Relaxed structures from a DFT study of interstitial C at the coincidence interface of B20 CoSi(001) with Ta-terminated WC-type TaN(0001)

They can include metastable forms and reference structures, such as a clean host or a free molecule. Learned potentials proposed many of the starting structures, and made any amorphous part.

A periodic cell (Co80N63Si80Ta84), relaxed in r2SCAN with the first 74 atoms held:
307
Lattice="8.7644 0 0 -4.3822 17.5288 0 -0.3116 -1.0505 22.454" pbc="T T T"
Co 3.882 3.992 0.503
Co -0.502 4.121 0.508
Co 3.947 8.681 0.545
Co -0.561 8.758 0.528
Si 7.466 1.862 0.631
Si 3.067 6.29 0.577
Si -1.336 6.476 0.585
Si 2.982 1.716 0.663
Si 3.086 10.933 0.671
Si -1.466 11.014 0.71
Co -0.606 13.179 0.732
Co -0.593 17.106 0.742
Co 4.016 17.264 0.721
Co 4.055 13.082 0.756
Si 3.081 15.164 0.82
Si 1.692 13.062 0.906
Si -1.637 15.138 0.925
Si 1.684 17.248 0.906
Si 1.688 8.6 0.998
Si 1.69 4.043 1.128
Si 6.053 4.155 1.085
Co 0.833 6.434 1.306
Co 5.19 6.435 1.349
Si 6.054 8.641 1.275
Co 0.816 10.894 1.315
Co 5.2 1.917 1.366
Co 0.803 1.946 1.489
Co 0.853 15.151 1.524
Si -2.711 17.23 1.525
Co 5.17 10.843 1.577
Si -2.705 12.961 1.594
Co -3.662 15.147 1.78
N -0.018 4.941 19.437
N -0.019 -0.039 19.543
N 2.909 -0.026 19.532
N 5.828 0.007 19.532
N 7.292 2.448 19.5
N 1.429 2.474 19.473
N 4.379 2.505 19.486
N 2.913 4.954 19.464
N 5.825 4.983 19.461
N -1.473 7.415 19.494
N 1.437 7.44 19.463
N 4.38 7.473 19.518
N 0.001 9.927 19.483
N 2.921 9.933 19.542
N -2.922 9.959 19.544
N -1.463 12.439 19.6
N 1.44 12.474 19.552
N 4.381 12.469 19.633
N -2.93 14.991 19.624
N 0.008 15.025 19.561
N 2.909 14.967 19.618
Ta -1.467 4.138 20.834
Ta 2.89 1.722 20.862
Ta 2.886 6.648 20.875
Ta -1.422 9.074 20.869
Ta 4.372 -0.806 21.004
Ta 7.263 -0.847 20.96
Ta 0.023 1.628 21.005
Ta 5.803 1.726 21.044
Ta 1.437 4.118 21.017
Ta 4.364 4.226 20.956
Ta 0.008 6.552 20.969
Ta 5.821 6.644 21.05
Ta 1.441 9.048 21.025
Ta 4.381 9.159 21.033
Ta 0.008 11.543 21.02
Ta 2.894 11.606 20.99
Ta -1.439 14.159 20.99
Ta 1.46 -0.855 21.132
Ta 1.414 14.095 21.057
Ta -2.907 11.592 21.153
Ta 4.412 14.145 21.185
Co -1.404 5.437 2.616
Co 2.989 5.399 2.646
Co 7.335 0.995 2.732
Si 3.882 3.24 2.731
Si -0.536 3.277 2.732
Si -0.495 7.73 2.709
Si 3.855 7.707 2.718
Co 2.944 9.843 2.705
Co -1.389 9.893 2.745
Co 3.018 1.012 2.82
Si -0.469 12.106 2.869
Si 3.822 12.084 2.913
Co 2.936 14.164 2.885
Si -0.488 16.392 2.945
Co -1.389 14.211 2.982
Si 3.794 16.439 2.967
Si 0.845 5.485 3.458
Si 5.237 5.482 3.474
Si 0.838 9.9 3.53
Si 0.825 1.08 3.636
Si 5.239 1.056 3.582
Co 1.734 3.221 3.599
Co 6.108 3.216 3.577
Co 1.721 7.649 3.58
Co 6.117 7.65 3.575
Si 5.227 9.882 3.626
Si 0.845 14.227 3.711
Co -2.655 12.011 3.787
Co 1.706 12.005 3.782
Si -3.559 14.237 3.824
Co -2.66 16.372 3.828
Co 1.709 16.354 3.806
Co -0.479 4.172 4.834
Co 3.928 4.163 4.837
Si -1.34 6.317 4.876
Si 3.036 6.311 4.862
Co -0.48 8.566 4.879
Co 3.907 8.551 4.888
Co 3.921 -0.218 5.041
Co 8.278 -0.217 5.042
Si 3.032 1.918 4.976
Si 7.406 1.92 4.968
Si -1.333 10.691 5.048
Si 3.026 10.677 5.037
Co -0.474 12.919 5.084
Co 3.891 12.909 5.081
Si 3.017 15.058 5.149
Si -1.348 15.069 5.162
Si 1.647 4.13 5.685
Si 6.063 4.112 5.701
Co 0.776 6.369 5.735
Co 5.186 6.373 5.733
Si 1.655 8.507 5.74
Co 0.774 1.98 5.827
Co 5.197 1.964 5.824
Si 6.064 8.503 5.767
Si 1.637 -0.26 5.904
Co 0.779 10.727 5.911
Co 5.166 10.736 5.92
Si 1.66 12.861 5.939
Si 1.662 17.247 5.902
Si -2.719 12.867 5.952
Co -3.61 15.123 6.024
Co 0.789 15.106 6.003
Si 3.866 3.297 7.042
Co -1.392 5.432 7.002
Co 2.974 5.439 6.972
Co 2.964 1.073 7.134
Co 7.364 1.071 7.137
Si 3.869 7.671 7.101
Co 2.959 9.789 7.145
Si -0.534 3.306 7.162
Si -0.538 7.653 7.173
Co -1.404 9.784 7.167
Si -0.531 12.03 7.33
Si 3.849 12.03 7.339
Co -1.425 14.194 7.297
Co 2.965 14.187 7.284
Si -0.531 16.448 7.293
Si 3.846 16.466 7.371
Si 5.273 5.504 7.832
Co 1.702 3.289 7.895
Si 0.794 5.469 7.869
Co 1.675 7.609 7.935
Si 5.243 1.147 7.994
Si 0.78 1.172 8.031
Co 6.144 3.236 7.989
Co 6.13 7.58 8.029
Si 0.81 9.813 8.029
Si 5.251 9.846 8.024
Si 0.838 14.249 8.14
Co -2.657 11.977 8.198
Co 1.702 11.951 8.158
Si -3.574 14.272 8.155
Co 1.737 16.407 8.184
Co -2.686 16.459 8.155
Co 3.97 4.219 9.061
Si 3.024 6.307 9.209
Co 3.918 8.533 9.239
Co 3.895 -0.101 9.343
Si 3.017 2.04 9.313
Co -0.525 4.235 9.348
Co -0.5 8.503 9.416
Co -0.5 12.966 9.49
Co 3.863 12.956 9.515
Co 8.25 -0.059 9.557
Si 3.022 10.613 9.63
Si -1.37 15.193 9.614
Si -1.351 10.703 9.757
Si 2.997 15.123 9.84
Si 7.379 2.119 9.922
Si 1.953 4.255 9.934
Si -1.374 6.335 9.864
Si 5.997 4.285 10.026
Co 5.043 2.17 10.126
Co 0.912 2.259 10.15
Co 0.926 6.244 10.072
Co 5.019 6.352 10.076
Si 1.792 8.343 10.08
Si 5.984 -0.049 10.207
Si 1.735 0.061 10.174
Si 5.992 8.422 10.153
Si 1.63 12.802 10.249
Co 0.84 10.517 10.29
Co 5.195 10.656 10.291
Si -2.739 12.986 10.251
Co 0.746 15.201 10.314
Co -3.531 15.278 10.332
Ta 4.343 4.152 12.109
Ta 2.896 6.63 12.129
Ta 2.903 1.592 12.157
Ta 7.321 4.054 12.238
Ta 4.33 9.14 12.233
Ta -1.446 9.246 12.23
Ta -1.454 14.171 12.247
Ta -0.02 1.52 12.275
Ta 5.849 1.59 12.328
Ta 1.4 4.139 12.301
Ta 5.874 6.649 12.29
Ta -0.04 6.666 12.273
Ta 2.927 11.637 12.254
Ta 0.002 11.751 12.311
Ta 4.358 14.077 12.331
Ta 2.93 16.569 12.279
Ta -0.01 16.68 12.282
Ta 1.46 9.229 12.391
Ta -2.937 11.661 12.442
Ta 1.483 14.174 12.418
Ta -2.966 16.593 12.439
N 1.445 2.421 13.699
N 4.363 2.454 13.673
N 5.829 4.947 13.671
N -0.035 4.994 13.73
N 2.907 4.973 13.66
N -1.472 7.516 13.734
N 1.447 7.477 13.719
N 4.376 7.474 13.705
N -0.012 -0.092 13.824
N 2.906 -0.054 13.767
N 5.83 -0.082 13.771
N 7.306 2.445 13.752
N -0.02 10.021 13.774
N 2.929 9.986 13.777
N 5.829 9.965 13.765
N -1.464 12.505 13.816
N 1.452 12.471 13.81
N 4.383 12.46 13.849
N -2.93 14.932 13.812
N -0.014 14.991 13.784
N 2.933 14.957 13.838
Ta 2.909 1.623 15.143
Ta 1.445 4.126 15.14
Ta 4.367 4.127 15.105
Ta 7.288 4.126 15.144
Ta 2.911 6.635 15.122
Ta -0.012 1.615 15.184
Ta 5.828 1.617 15.179
Ta -0.014 6.645 15.157
Ta 5.829 6.635 15.151
Ta -1.471 9.146 15.18
Ta 1.452 9.141 15.203
Ta 4.375 9.135 15.184
Ta 2.916 11.643 15.23
Ta -0.008 11.652 15.229
Ta -1.465 14.146 15.235
Ta -2.928 16.636 15.249
Ta -0.012 16.648 15.208
Ta 2.911 16.64 15.225
Ta -2.926 11.642 15.261
Ta 1.454 14.142 15.257
Ta 4.377 14.135 15.265
N 1.448 2.459 16.603
N 4.368 2.465 16.594
N 7.29 2.452 16.613
N -0.01 4.96 16.589
N 2.91 4.961 16.573
N 5.824 4.963 16.582
N -1.476 7.463 16.608
N 1.452 7.463 16.604
N 4.371 7.465 16.605
N -0.008 9.971 16.644
N -0.011 -0.053 16.669
N 2.911 -0.045 16.651
N 5.831 -0.045 16.654
N 2.918 9.97 16.654
N 5.83 9.967 16.659
N -1.469 12.478 16.696
N 1.456 12.473 16.687
N 4.375 12.474 16.711
N -2.93 14.972 16.709
N -0.011 14.982 16.686
N 2.918 14.973 16.703
Ta 2.909 1.632 18.045
Ta -1.479 4.127 18.022
Ta 1.448 4.13 18.042
Ta 4.369 4.137 18.03
Ta -0.012 6.622 18.044
Ta 2.912 6.627 18.03
Ta -0.015 1.623 18.076
Ta 5.828 1.633 18.078
Ta 5.827 6.631 18.06
Ta -1.472 9.125 18.065
Ta 1.456 9.128 18.085
Ta 4.376 9.133 18.098
Ta -0.006 11.635 18.119
Ta 2.917 11.635 18.13
Ta -1.466 14.145 18.148
Ta 1.453 14.146 18.145
Ta -2.933 16.651 18.145
Ta -0.01 16.663 18.109
Ta 2.91 16.651 18.118
Ta -2.929 11.638 18.163
Ta 4.376 14.142 18.187

A slab (CCo80N63Si80Ta84, net moment 0.8 μB), relaxed in r2SCAN with the first 74 atoms held:
308
Lattice="8.7644 0 0 -4.3822 17.5288 0 0 0 33.45" pbc="T T F"
N 7.292 2.448 13.733
N 1.429 2.474 13.706
N 4.379 2.505 13.719
N -0.018 4.941 13.67
N 2.913 4.954 13.697
N 5.825 4.983 13.695
N -1.473 7.415 13.727
N 1.437 7.44 13.696
N 0.001 9.927 13.716
N 5.828 0.007 13.765
N 4.38 7.473 13.751
N 2.921 9.933 13.775
N 5.842 9.959 13.778
N -1.463 12.439 13.833
N 1.44 12.474 13.785
N 0.008 15.025 13.794
N -1.473 17.503 13.765
N 4.363 17.49 13.776
N 4.381 12.469 13.867
N -2.93 14.991 13.857
N 2.909 14.967 13.851
Ta 2.89 1.722 15.095
Ta 7.297 4.138 15.067
Ta 2.886 6.648 15.109
Ta -1.422 9.074 15.103
Ta 0.023 1.628 15.238
Ta 1.437 4.118 15.25
Ta 4.364 4.226 15.189
Ta 0.008 6.552 15.202
Ta 2.894 11.606 15.223
Ta -1.439 14.159 15.224
Ta -0.01 16.723 15.237
Ta 2.881 16.682 15.194
Ta 5.803 1.726 15.277
Ta 5.821 6.644 15.283
Ta 1.441 9.048 15.258
Ta 4.381 9.159 15.267
Ta 0.008 11.543 15.253
Ta 1.414 14.095 15.29
Ta 5.857 11.592 15.386
Ta 4.412 14.145 15.418
Ta -2.922 16.674 15.365
Co 3.571 2.941 17.19
Co 7.95 3.071 17.195
Co 3.635 7.631 17.232
Co -0.873 7.708 17.216
Si 7.155 0.812 17.318
Si 2.756 5.24 17.264
Si 7.116 5.425 17.272
Si 2.671 0.666 17.35
Si 2.774 9.882 17.358
Si -1.777 9.964 17.398
Co 3.743 12.031 17.443
Co -0.918 12.128 17.419
Co -0.904 16.055 17.429
Co 3.705 16.214 17.409
Si 2.769 14.113 17.507
Si 1.381 12.011 17.594
Si -1.949 14.087 17.613
Si 1.373 16.198 17.593
Si 1.377 7.549 17.685
Si 1.378 2.992 17.815
Si 5.741 3.105 17.772
Co 0.522 5.383 17.993
Co 4.878 5.384 18.036
Si 5.742 7.591 17.963
Co 0.504 9.844 18.002
Co 4.888 0.867 18.053
Co 0.491 0.895 18.177
Co 0.541 14.1 18.211
Si -3.023 16.18 18.212
Co 4.858 9.792 18.264
Si 5.747 11.91 18.281
Co 4.791 14.097 18.467
Ta 6.683 3.982 4.921
C -0.266 4.022 5.597
Ta 2.913 1.595 6.532
Ta 5.871 1.688 6.532
Ta -0.14 1.828 6.492
Ta 1.554 4.098 6.55
Ta 4.447 4.138 6.548
Ta -0.087 6.333 6.487
Ta 5.81 6.52 6.526
Ta 2.897 6.608 6.532
Ta -1.477 9.088 6.516
Ta 1.442 9.095 6.518
Ta 4.363 9.123 6.526
Ta -0.011 11.627 6.546
Ta 2.912 11.646 6.543
Ta -2.969 16.671 6.547
Ta 2.913 16.7 6.543
Ta 5.83 11.638 6.55
Ta -1.476 14.14 6.556
Ta 1.45 14.149 6.556
Ta 4.372 14.159 6.562
Ta -0.006 16.643 6.554
N 4.377 2.446 8.016
N 1.453 2.456 8.002
N 2.926 4.988 8.027
N -1.469 7.436 7.975
N 1.459 7.465 7.976
N 4.363 7.476 7.987
N -0.015 9.959 7.993
N 2.909 9.971 7.995
N 5.834 9.965 7.997
N -1.474 12.47 8.023
N 1.451 12.471 8.019
N 4.372 12.473 8.025
N -2.937 14.976 8.026
N -0.013 14.97 8.026
N 2.911 14.973 8.023
N -1.48 17.473 8.015
N 1.447 17.456 8.015
N 4.362 17.477 7.999
N 7.291 2.39 8.061
N 0.071 4.999 8.084
N 5.761 5.005 8.065
Ta 7.297 4.133 9.318
Ta -0.014 1.613 9.408
Ta 2.911 1.617 9.418
Ta 5.837 1.611 9.419
Ta 1.461 4.137 9.417
Ta 4.375 4.134 9.413
Ta 0.002 6.64 9.395
Ta 2.912 6.648 9.409
Ta 5.827 6.641 9.406
Ta -1.471 9.134 9.407
Ta 1.451 9.14 9.408
Ta 4.372 9.144 9.419
Ta -0.011 11.639 9.437
Ta 2.912 11.641 9.442
Ta 5.833 11.64 9.449
Ta -2.938 16.642 9.442
Ta -0.013 16.64 9.441
Ta 2.91 16.637 9.44
Ta -1.474 14.141 9.455
Ta 1.451 14.139 9.452
Ta 4.371 14.14 9.463
N 7.295 2.45 10.848
N -0.009 4.962 10.837
N 5.837 4.969 10.841
N 1.446 2.452 10.865
N 4.375 2.454 10.868
N 2.912 4.965 10.858
N -1.472 7.467 10.857
N 1.45 7.476 10.853
N 4.376 7.479 10.864
N -0.007 9.971 10.87
N 2.913 9.974 10.881
N 5.831 9.979 10.884
N -1.474 12.473 10.911
N 1.452 12.475 10.902
N 4.377 12.476 10.922
N -2.935 14.974 10.924
N -0.011 14.973 10.909
N 2.914 14.968 10.916
N -1.477 17.471 10.888
N 1.45 17.476 10.889
N 4.374 17.472 10.892
Ta 7.289 4.127 12.245
Ta -0.015 1.619 12.308
Ta 2.909 1.625 12.29
Ta 5.831 1.63 12.315
Ta 1.448 4.129 12.289
Ta 4.374 4.137 12.285
Ta -0.012 6.625 12.28
Ta 2.913 6.633 12.28
Ta 5.831 6.636 12.302
Ta -1.472 9.129 12.295
Ta 1.455 9.133 12.313
Ta 4.377 9.139 12.332
Ta -0.007 11.636 12.341
Ta 2.91 16.646 12.343
Ta -0.01 16.657 12.34
Ta 2.917 11.637 12.352
Ta 5.835 11.64 12.383
Ta -1.468 14.142 12.371
Ta 1.452 14.144 12.366
Ta 4.375 14.14 12.406
Ta -2.935 16.646 12.369
Co 2.654 4.357 19.347
Co 7.028 4.379 19.321
Si 3.553 2.198 19.438
Si 7.912 2.226 19.433
Si 3.535 6.64 19.416
Si -0.827 6.657 19.399
Co -1.704 8.826 19.434
Co 2.613 8.778 19.385
Co 2.62 17.488 19.428
Si -0.8 11.05 19.538
Co -1.684 17.503 19.516
Si 3.517 11.028 19.581
Co 2.608 13.116 19.56
Si -0.813 15.351 19.624
Si 3.489 15.406 19.643
Co -1.705 13.165 19.66
Si 0.515 4.417 20.173
Si 4.902 4.428 20.192
Si 0.512 8.826 20.217
Si 0.512 0.044 20.337
Si 4.908 0.025 20.289
Co 1.41 2.176 20.325
Co 5.784 2.165 20.296
Co 1.397 6.553 20.296
Co 5.795 6.572 20.285
Si 4.909 8.813 20.31
Co 1.401 10.927 20.433
Si 0.521 13.18 20.377
Co 5.795 10.949 20.454
Si 4.9 13.184 20.494
Co -2.974 15.337 20.509
Co 1.391 15.304 20.482
Co 3.606 3.117 21.577
Co 7.964 3.119 21.562
Si 2.716 5.241 21.618
Si 7.094 5.247 21.611
Co -0.771 7.484 21.58
Co 3.587 7.478 21.588
Si 2.715 0.881 21.702
Si 7.08 0.88 21.69
Si -1.645 9.623 21.704
Si 2.712 9.599 21.712
Co -0.768 11.862 21.735
Co 3.562 11.852 21.728
Co -0.77 16.271 21.731
Co 3.57 16.282 21.72
Si -1.659 14.021 21.821
Si 2.706 14.009 21.801
Si 1.337 3.064 22.447
Si 5.727 3.064 22.451
Co 0.469 5.3 22.49
Co 4.853 5.295 22.5
Si 1.354 7.43 22.464
Si 5.731 7.421 22.463
Co 0.463 0.926 22.564
Co 4.855 0.926 22.567
Co 0.472 9.66 22.577
Co 4.854 9.661 22.587
Si 1.346 11.801 22.585
Si 5.734 11.804 22.59
Si -3.055 16.218 22.582
Si 1.341 16.217 22.579
Co 0.478 14.059 22.671
Co 4.844 14.053 22.665
Co 2.652 4.368 23.776
Co 7.04 4.373 23.778
Co -1.725 8.723 23.816
Co 2.656 8.73 23.845
Co 2.656 0.002 23.862
Co 7.036 0.006 23.873
Si 3.545 2.248 23.881
Si 7.924 2.248 23.88
Si -0.829 6.597 23.874
Si 3.55 6.6 23.874
Co -1.724 13.124 23.927
Co 2.643 13.125 23.923
Si -0.828 10.972 23.962
Si 3.545 10.965 23.969
Si -0.844 15.383 23.98
Si 3.542 15.386 23.979
Si 0.52 0.068 24.746
Si 4.907 0.072 24.747
Co 1.411 2.214 24.706
Co 5.794 2.217 24.71
Si 0.53 4.433 24.676
Si 4.916 4.433 24.677
Co 1.415 6.571 24.698
Co 5.798 6.574 24.7
Si 0.538 8.794 24.725
Si 4.921 8.793 24.73
Co 5.805 10.935 24.774
Co 1.409 10.951 24.791
Si 0.528 13.187 24.807
Si 4.91 13.184 24.796
Co 1.415 15.348 24.794
Co -2.975 15.36 24.795
Co 3.551 3.151 25.976
Co 7.933 3.15 25.977
Co -0.826 7.501 25.987
Co 3.559 7.495 25.992
Co -0.832 11.876 26.069
Co 3.553 11.88 26.066
Co -0.83 16.305 26.055
Co 3.544 16.301 26.061
Si 2.675 0.93 26.284
Si 7.057 0.928 26.283
Si 2.676 5.28 26.252
Si 7.059 5.28 26.251
Si -1.7 9.631 26.309
Si 2.685 9.631 26.298
Si -1.698 14.047 26.328
Si 2.679 14.043 26.341
Co 0.489 5.334 26.817
Co 4.872 5.333 26.817
Co 0.488 0.984 26.856
Co 4.871 0.987 26.858
Si 1.312 3.146 26.866
Si 5.694 3.147 26.87
Si 1.319 7.486 26.881
Si 5.699 7.486 26.888
Co 0.494 9.694 26.871
Co 4.878 9.688 26.882
Si 1.319 11.89 26.947
Si 5.69 11.874 26.946
Co 0.489 14.111 26.916
Co 4.876 14.111 26.91
Si -3.071 16.305 26.932
Si 1.308 16.302 26.941

A slab (Co80N63Si80Ta84, net moment 1.2 μB), relaxed in r2SCAN with the first 74 atoms held:
307
Lattice="8.7644 0 0 -4.3822 17.5288 0 0 0 33.45" pbc="T T F"
N 7.292 2.448 13.733
N 1.429 2.474 13.706
N 4.379 2.505 13.719
N -0.018 4.941 13.67
N 2.913 4.954 13.697
N 5.825 4.983 13.695
N -1.473 7.415 13.727
N 1.437 7.44 13.696
N 0.001 9.927 13.716
N 5.828 0.007 13.765
N 4.38 7.473 13.751
N 2.921 9.933 13.775
N 5.842 9.959 13.778
N -1.463 12.439 13.833
N 1.44 12.474 13.785
N 0.008 15.025 13.794
N -1.473 17.503 13.765
N 4.363 17.49 13.776
N 4.381 12.469 13.867
N -2.93 14.991 13.857
N 2.909 14.967 13.851
Ta 2.89 1.722 15.095
Ta 7.297 4.138 15.067
Ta 2.886 6.648 15.109
Ta -1.422 9.074 15.103
Ta 0.023 1.628 15.238
Ta 1.437 4.118 15.25
Ta 4.364 4.226 15.189
Ta 0.008 6.552 15.202
Ta 2.894 11.606 15.223
Ta -1.439 14.159 15.224
Ta -0.01 16.723 15.237
Ta 2.881 16.682 15.194
Ta 5.803 1.726 15.277
Ta 5.821 6.644 15.283
Ta 1.441 9.048 15.258
Ta 4.381 9.159 15.267
Ta 0.008 11.543 15.253
Ta 1.414 14.095 15.29
Ta 5.857 11.592 15.386
Ta 4.412 14.145 15.418
Ta -2.922 16.674 15.365
Co 3.571 2.941 17.19
Co 7.95 3.071 17.195
Co 3.635 7.631 17.232
Co -0.873 7.708 17.216
Si 7.155 0.812 17.318
Si 2.756 5.24 17.264
Si 7.116 5.425 17.272
Si 2.671 0.666 17.35
Si 2.774 9.882 17.358
Si -1.777 9.964 17.398
Co 3.743 12.031 17.443
Co -0.918 12.128 17.419
Co -0.904 16.055 17.429
Co 3.705 16.214 17.409
Si 2.769 14.113 17.507
Si 1.381 12.011 17.594
Si -1.949 14.087 17.613
Si 1.373 16.198 17.593
Si 1.377 7.549 17.685
Si 1.378 2.992 17.815
Si 5.741 3.105 17.772
Co 0.522 5.383 17.993
Co 4.878 5.384 18.036
Si 5.742 7.591 17.963
Co 0.504 9.844 18.002
Co 4.888 0.867 18.053
Co 0.491 0.895 18.177
Co 0.541 14.1 18.211
Si -3.023 16.18 18.212
Co 4.858 9.792 18.264
Si 5.747 11.91 18.281
Co 4.791 14.097 18.467
Ta 7.293 4.135 5.354
Ta 2.91 1.629 6.523
Ta -0.087 1.687 6.548
Ta 5.91 1.689 6.546
Ta 1.369 4.159 6.52
Ta 4.454 4.159 6.521
Ta -0.028 6.522 6.523
Ta 5.85 6.522 6.526
Ta 2.912 6.604 6.516
Ta -1.471 9.121 6.521
Ta 1.453 9.126 6.52
Ta 4.372 9.127 6.525
Ta 2.913 11.649 6.549
Ta -0.009 11.642 6.551
Ta 5.833 11.642 6.557
Ta -1.471 14.144 6.56
Ta 1.45 14.152 6.559
Ta 4.375 14.151 6.565
Ta -2.94 16.656 6.554
Ta -0.002 16.657 6.551
Ta 2.912 16.673 6.556
N 1.445 2.454 8.002
N 4.376 2.455 8.001
N 2.911 4.968 7.973
N -1.471 7.458 7.995
N 1.457 7.475 7.976
N 4.367 7.476 7.98
N -0.011 9.97 7.999
N 2.914 9.975 8
N 5.835 9.972 8.005
N -1.471 12.476 8.03
N 1.453 12.475 8.025
N 4.374 12.476 8.032
N -2.931 14.976 8.033
N -0.011 14.976 8.028
N 2.914 14.971 8.032
N -1.472 17.481 8.009
N 1.451 17.467 8.015
N 4.372 17.466 8.017
N 7.293 2.369 8.074
N 0.063 4.997 8.056
N 5.758 5 8.059
Ta 7.293 4.127 9.322
Ta -0.012 1.611 9.422
Ta 2.91 1.621 9.41
Ta 5.833 1.613 9.421
Ta 1.455 4.132 9.397
Ta 4.365 4.133 9.398
Ta -0.004 6.637 9.397
Ta 2.912 6.643 9.395
Ta 5.826 6.638 9.402
Ta -1.47 9.139 9.413
Ta 1.453 9.141 9.411
Ta 4.373 9.142 9.419
Ta -0.009 11.642 9.442
Ta 2.914 11.643 9.446
Ta -2.933 16.642 9.448
Ta -0.01 16.644 9.44
Ta 2.912 16.635 9.447
Ta 5.834 11.643 9.454
Ta -1.471 14.144 9.459
Ta 1.452 14.142 9.455
Ta 4.374 14.141 9.467
N -0.012 4.958 10.832
N 2.909 4.965 10.845
N 5.833 4.966 10.835
N 1.451 7.474 10.849
N 1.448 2.455 10.864
N 4.371 2.457 10.865
N 7.291 2.452 10.852
N -1.474 7.467 10.859
N 4.374 7.477 10.859
N -0.005 9.971 10.872
N 2.915 9.973 10.882
N 5.831 9.978 10.886
N -1.473 12.474 10.915
N 1.454 12.476 10.905
N 4.378 12.476 10.925
N -2.933 14.974 10.928
N -0.009 14.975 10.911
N 2.916 14.968 10.92
N -1.475 17.473 10.887
N 1.45 17.477 10.891
N 4.375 17.469 10.898
Ta 7.288 4.127 12.245
Ta -0.015 1.62 12.311
Ta 2.909 1.627 12.289
Ta 5.83 1.631 12.316
Ta 1.447 4.13 12.285
Ta 4.372 4.138 12.28
Ta -0.012 6.624 12.279
Ta 2.912 6.632 12.275
Ta 5.83 6.635 12.3
Ta -1.472 9.128 12.296
Ta 1.456 9.132 12.314
Ta 4.376 9.138 12.331
Ta -0.007 11.636 12.343
Ta 2.91 16.646 12.346
Ta -0.01 16.658 12.341
Ta 2.917 11.637 12.354
Ta 5.835 11.64 12.385
Ta -1.467 14.143 12.373
Ta 1.453 14.144 12.368
Ta 4.375 14.14 12.408
Ta -2.934 16.646 12.371
Co 2.654 4.357 19.347
Co 7.028 4.379 19.321
Si 3.553 2.198 19.438
Si 7.912 2.226 19.433
Si 3.535 6.64 19.416
Si -0.827 6.657 19.399
Co -1.703 8.826 19.434
Co 2.613 8.778 19.385
Co 2.62 17.488 19.428
Si -0.8 11.05 19.538
Co -1.684 17.503 19.516
Si 3.517 11.028 19.581
Co 2.609 13.116 19.56
Si -0.813 15.351 19.624
Si 3.489 15.406 19.643
Co -1.705 13.165 19.66
Si 0.515 4.417 20.173
Si 4.902 4.428 20.192
Si 0.512 8.826 20.217
Si 0.512 0.044 20.337
Si 4.908 0.025 20.289
Co 1.41 2.175 20.325
Co 5.784 2.165 20.296
Co 1.397 6.553 20.296
Co 5.795 6.572 20.285
Si 4.909 8.813 20.31
Co 1.401 10.927 20.433
Si 0.521 13.179 20.377
Co 5.795 10.949 20.455
Si 4.9 13.184 20.494
Co -2.974 15.337 20.509
Co 1.391 15.304 20.482
Co 3.606 3.117 21.577
Co 7.964 3.119 21.563
Si 2.716 5.241 21.618
Si 7.094 5.247 21.611
Co -0.772 7.484 21.58
Co 3.588 7.478 21.588
Si 2.715 0.881 21.702
Si 7.08 0.88 21.69
Si -1.645 9.623 21.704
Si 2.712 9.599 21.712
Co -0.768 11.863 21.735
Co 3.562 11.852 21.728
Co -0.77 16.271 21.731
Co 3.57 16.282 21.72
Si -1.659 14.021 21.821
Si 2.706 14.009 21.801
Si 1.337 3.064 22.448
Si 5.727 3.064 22.451
Co 0.469 5.3 22.49
Co 4.853 5.295 22.5
Si 1.353 7.43 22.464
Si 5.731 7.421 22.463
Co 0.463 0.926 22.564
Co 4.855 0.926 22.567
Co 0.472 9.66 22.578
Co 4.854 9.661 22.587
Si 1.346 11.801 22.585
Si 5.733 11.804 22.59
Si -3.055 16.218 22.582
Si 1.341 16.217 22.578
Co 0.477 14.058 22.672
Co 4.844 14.052 22.666
Co 2.652 4.368 23.776
Co 7.04 4.373 23.778
Co -1.726 8.723 23.816
Co 2.656 8.729 23.845
Co 2.656 0.002 23.862
Co 7.036 0.006 23.873
Si 3.545 2.248 23.881
Si 7.924 2.247 23.881
Si -0.829 6.597 23.874
Si 3.55 6.6 23.874
Co -1.724 13.124 23.927
Co 2.643 13.125 23.923
Si -0.827 10.972 23.962
Si 3.545 10.965 23.969
Si -0.844 15.384 23.98
Si 3.542 15.386 23.979
Si 0.52 0.068 24.746
Si 4.907 0.072 24.747
Co 1.411 2.214 24.706
Co 5.794 2.216 24.71
Si 0.53 4.433 24.676
Si 4.916 4.433 24.677
Co 1.415 6.571 24.698
Co 5.798 6.574 24.7
Si 0.537 8.794 24.725
Si 4.921 8.793 24.73
Co 5.805 10.935 24.774
Co 1.409 10.951 24.792
Si 0.529 13.187 24.807
Si 4.91 13.183 24.796
Co 1.415 15.347 24.793
Co -2.975 15.359 24.795
Co 3.551 3.151 25.977
Co 7.933 3.15 25.978
Co -0.827 7.501 25.987
Co 3.558 7.495 25.992
Co -0.832 11.876 26.069
Co 3.553 11.88 26.066
Co -0.83 16.305 26.055
Co 3.544 16.301 26.061
Si 2.675 0.93 26.284
Si 7.057 0.928 26.283
Si 2.676 5.28 26.252
Si 7.059 5.279 26.251
Si -1.7 9.631 26.309
Si 2.685 9.63 26.298
Si -1.698 14.047 26.328
Si 2.679 14.043 26.341
Co 0.489 5.334 26.817
Co 4.872 5.333 26.817
Co 0.488 0.984 26.856
Co 4.871 0.987 26.858
Si 1.312 3.145 26.866
Si 5.694 3.146 26.87
Si 1.319 7.485 26.881
Si 5.699 7.485 26.888
Co 0.494 9.694 26.871
Co 4.878 9.688 26.882
Si 1.319 11.89 26.948
Si 5.69 11.874 26.946
Co 0.489 14.11 26.916
Co 4.876 14.111 26.91
Si -3.072 16.304 26.932
Si 1.308 16.302 26.941
